Relaxed surfaces of InMoO5H (P-1)

Miller indices refer to the conventional cell with roughly a = 5.8 Å, b = 5.8 Å, c = 7.7 Å, alpha = 107.3°, beta = 104.8°, gamma = 100.4°. A slab's termination, or an adsorbate's site, needn't be the most stable one. Unless it was free, the lattice is the bulk crystal's, which may come from another functional.

A (100) slab (4 H, 4 In, 4 Mo and 20 O atoms), relaxed in r2SCAN+rVV10 with the first 18 atoms held:
32
Lattice="5.8103 0 0 -2.3922 7.385 0 0 0 26.9883" pbc="T T F"
In -0.017 1.147 10.776
In -1.213 4.839 10.776
H 3.54 2.444 10.949
O 4.452 2.754 10.967
O 1.789 7.294 11.558
O 0.495 4.81 12.079
O 3.301 5.113 12.491
Mo 1.758 5.899 12.628
O 0.764 1.535 12.726
O 1.47 6.446 14.262
Mo 0.476 2.081 14.36
O 4.742 2.867 14.497
O 1.738 3.17 14.91
O 0.444 0.687 15.43
O 3.592 5.227 16.021
H -1.307 5.537 16.039
In 3.447 3.142 16.212
In 2.251 6.834 16.212
O 1.913 3.76 7.192
Mo 1.488 3.861 8.821
O -0.046 4.757 9.005
O 1.267 2.193 9.52
O 2.746 4.729 9.736
H -0.627 7.102 9.655
O -1.174 6.926 10.43
O 3.407 1.055 16.559
H 2.86 0.879 17.334
O -0.513 3.252 17.252
O 0.967 5.788 17.468
O 2.28 3.224 17.983
Mo 0.746 4.12 18.167
O 0.321 4.22 19.796

A (001) slab (8 H, 8 In, 8 Mo and 40 O atoms), relaxed in r2SCAN+rVV10 with the first 26 atoms held:
64
Lattice="7.3584 0 0 0.0003 8.9938 0 0 0 28.6788" pbc="T T F"
O 6.514 2.446 11.588
O 2.835 6.943 11.588
Mo 0.213 3.575 12.379
Mo 3.893 8.072 12.379
O 3.749 4.333 12.748
O 0.07 8.83 12.748
H 3.23 3.58 13.05
H 6.909 8.077 13.05
O 2.994 0.185 13.388
O 1.306 2.64 13.391
O 6.673 4.682 13.388
O 4.985 7.137 13.391
In 1.148 0.686 14.339
In 4.828 5.183 14.339
O 6.661 1.188 15.291
O 4.67 3.23 15.288
O 2.982 5.685 15.291
O 0.991 7.727 15.288
H 2.746 2.29 15.629
H 6.426 6.787 15.629
O 2.227 1.537 15.931
O 5.907 6.034 15.931
Mo 5.763 2.295 16.3
Mo 2.084 6.792 16.3
O 6.82 3.424 17.091
O 3.141 7.921 17.091
O 0.922 2.322 8.011
O 3.136 0.592 8.116
O 5.854 6.862 8.079
H 6.532 1.083 8.205
O 0.655 5.152 8.69
H 2.369 6.48 8.749
In 4.463 8.218 8.82
O 6.025 0.7 8.932
Mo 2.235 1.895 8.996
O 3.278 6.468 9.083
O 3.26 3.285 9.447
Mo 6.758 6.062 9.406
O 0.095 7.428 10.302
O 5.526 5.21 10.436
O 1.578 1.166 10.492
In 3.372 4.969 10.689
In 6.959 0.467 10.797
O 4.803 8.797 10.98
O 1.254 4.471 11.255
O 4.721 1.398 17.424
O 1.174 6.067 17.699
In 6.375 5.403 17.882
In 2.604 0.901 17.99
O 0.45 0.66 18.243
O 4.398 4.703 18.187
O 5.881 7.435 18.377
O 2.716 2.585 19.232
Mo 6.576 8.802 19.273
O 2.698 8.396 19.596
Mo 3.741 3.975 19.683
O 7.309 5.17 19.747
In 1.513 6.646 19.859
H 3.607 8.384 19.93
O 5.321 0.718 19.988
H 6.802 4.787 20.473
O 2.84 5.277 20.563
O 0.122 8.002 20.599
O 5.053 3.548 20.668

A (100) slab (6 H, 6 In, 6 Mo and 30 O atoms), relaxed in r2SCAN+rVV10 with the first 20 atoms held:
48
Lattice="5.8103 0 0 -2.3922 7.385 0 0 0 32.4245" pbc="T T F"
Mo 1.758 5.899 12.628
O 0.764 1.535 12.726
O 1.47 6.446 14.262
Mo 0.476 2.081 14.36
O 4.742 2.867 14.497
O 1.738 3.17 14.91
O 0.444 0.687 15.43
O 3.592 5.227 16.021
H -1.307 5.537 16.039
In 3.447 3.142 16.212
In 2.251 6.834 16.212
H 2.39 0.746 16.385
O 3.301 1.057 16.403
O 0.639 5.596 16.994
O -0.656 3.113 17.515
O 2.151 3.416 17.927
Mo 0.607 4.202 18.065
O 3.031 7.222 18.162
O 0.319 4.749 19.698
Mo 5.135 0.384 19.796
O 1.96 3.832 7.303
Mo 1.453 3.888 8.91
O -0.135 4.693 9.033
O 1.298 2.206 9.578
H -0.579 7.077 9.748
O 2.612 4.824 9.904
O -1.171 6.905 10.49
In 0.004 1.161 10.819
O 4.378 2.665 10.822
In -1.291 4.8 10.811
H 3.506 2.327 11.059
O 1.842 7.316 11.561
O 0.451 4.805 12.114
O 3.325 5.107 12.607
O 3.568 1.176 19.817
O 0.632 1.479 20.31
O 2.659 6.352 20.863
H 3.387 3.956 21.365
In 2.374 1.483 21.613
O 2.515 3.618 21.602
In 1.079 5.122 21.606
O -0.138 6.763 21.934
O 4.281 1.46 22.521
H -0.731 6.591 22.676
O -0.215 4.077 22.847
O 1.217 1.59 23.392
Mo -0.371 2.395 23.515
O 4.933 2.452 25.121
